Relaxed surfaces of Ti2NiB2 (P4/mbm)

Miller indices refer to the conventional cell with roughly a = 5.8 Å, c = 3.2 Å. A slab's termination, or an adsorbate's site, needn't be the most stable one. Unless it was free, the lattice is the bulk crystal's, which may come from another functional.

A (001) slab (16 B, 8 Ni and 16 Ti atoms), relaxed in r2SCAN with the first 20 atoms held:
40
Lattice="5.5025 0 0 0 5.5025 0 0 0 26.6556" pbc="T T F"
Ti 1.785 0.967 10.766
Ti 4.536 1.785 10.766
Ti 0.967 3.718 10.766
Ti 3.718 4.536 10.766
Ni 0 0 12.474
B 3.399 0.647 12.474
B 0.647 2.104 12.474
Ni 2.751 2.751 12.474
B 4.855 3.399 12.474
B 2.104 4.855 12.474
Ti 1.785 0.967 14.182
Ti 4.536 1.785 14.182
Ti 0.967 3.718 14.182
Ti 3.718 4.536 14.182
Ni 0 0 15.89
B 3.399 0.647 15.89
B 0.647 2.104 15.89
Ni 2.751 2.751 15.89
B 4.855 3.399 15.89
B 2.104 4.855 15.89
Ti 1.79 0.962 7.451
Ti 4.541 1.79 7.451
Ti 0.962 3.713 7.451
Ti 3.713 4.541 7.451
Ni 0 0 8.993
Ni 2.751 2.751 8.993
B 3.391 0.64 9.071
B 0.64 2.112 9.071
B 4.863 3.391 9.071
B 2.112 4.863 9.071
Ti 1.77 0.982 17.639
Ti 4.521 1.77 17.639
Ti 0.982 3.733 17.639
Ti 3.733 4.521 17.639
Ni 0 0 19.23
B 3.349 0.598 19.189
B 0.598 2.153 19.189
Ni 2.751 2.751 19.23
B 4.905 3.349 19.189
B 2.153 4.905 19.189

A (102) slab (28 B, 14 Ni and 28 Ti atoms), relaxed in r2SCAN with the first 26 atoms held:
70
Lattice="5.5025 0 0 0 11.523 0 0 0 26.0236" pbc="T T F"
B 0.647 9.29 10.996
Ti 4.536 3.223 11.091
Ti 1.785 2.442 11.333
B 3.399 7.899 11.428
Ni 0 7.28 11.62
B 2.104 6.662 11.812
Ti 3.718 0.596 11.906
Ti 0.967 11.337 12.149
B 4.855 5.271 12.244
Ni 2.751 4.653 12.435
B 0.647 4.035 12.627
Ti 4.536 9.491 12.722
Ti 1.785 8.71 12.964
B 3.399 2.643 13.059
Ni 0 2.025 13.251
B 2.104 1.407 13.443
Ti 3.718 6.864 13.538
Ti 0.967 6.082 13.78
B 4.855 0.016 13.875
Ni 2.751 10.921 14.067
B 0.647 10.302 14.258
Ti 4.536 4.236 14.353
Ti 1.785 3.455 14.596
B 3.399 8.911 14.69
Ni 0 8.293 14.882
B 2.104 7.675 15.074
B 4.862 9.442 7.522
Ni 2.811 8.778 7.643
B 0.637 8.389 7.826
Ti 4.506 2.385 7.987
Ti 1.77 1.474 8.224
B 3.406 6.794 8.32
Ni 5.489 6.28 8.433
Ti 3.759 11.106 8.647
B 2.143 5.694 8.664
Ti 0.955 10.329 8.854
B 4.84 4.292 9.074
Ni 2.749 3.671 9.169
B 0.644 3.122 9.268
Ti 4.525 8.438 9.472
Ti 1.769 7.693 9.655
B 3.414 1.617 9.799
Ni 5.496 0.983 9.957
B 2.124 0.385 10.164
Ti 3.722 5.837 10.309
Ti 0.955 5.1 10.504
B 4.856 10.508 10.61
Ni 2.752 9.905 10.803
Ti 3.711 1.595 15.199
Ti 0.955 0.832 15.407
B 4.855 6.294 15.538
Ni 2.751 5.687 15.764
B 0.648 5.063 15.903
Ti 4.536 10.464 15.99
Ti 1.778 9.738 16.162
B 3.377 3.649 16.315
Ni 0.005 3.084 16.541
B 2.087 2.433 16.692
Ti 3.689 7.893 16.852
Ti 0.991 7.111 17.017
Ni 2.751 0.364 17.341
B 4.861 0.897 17.262
B 0.69 11.296 17.404
Ti 4.534 5.219 17.557
Ti 1.779 4.41 17.826
B 3.368 9.851 17.843
Ni 0.05 9.375 18.032
B 2.069 8.787 18.149
Ti 3.737 2.566 18.255
Ti 0.986 1.688 18.505
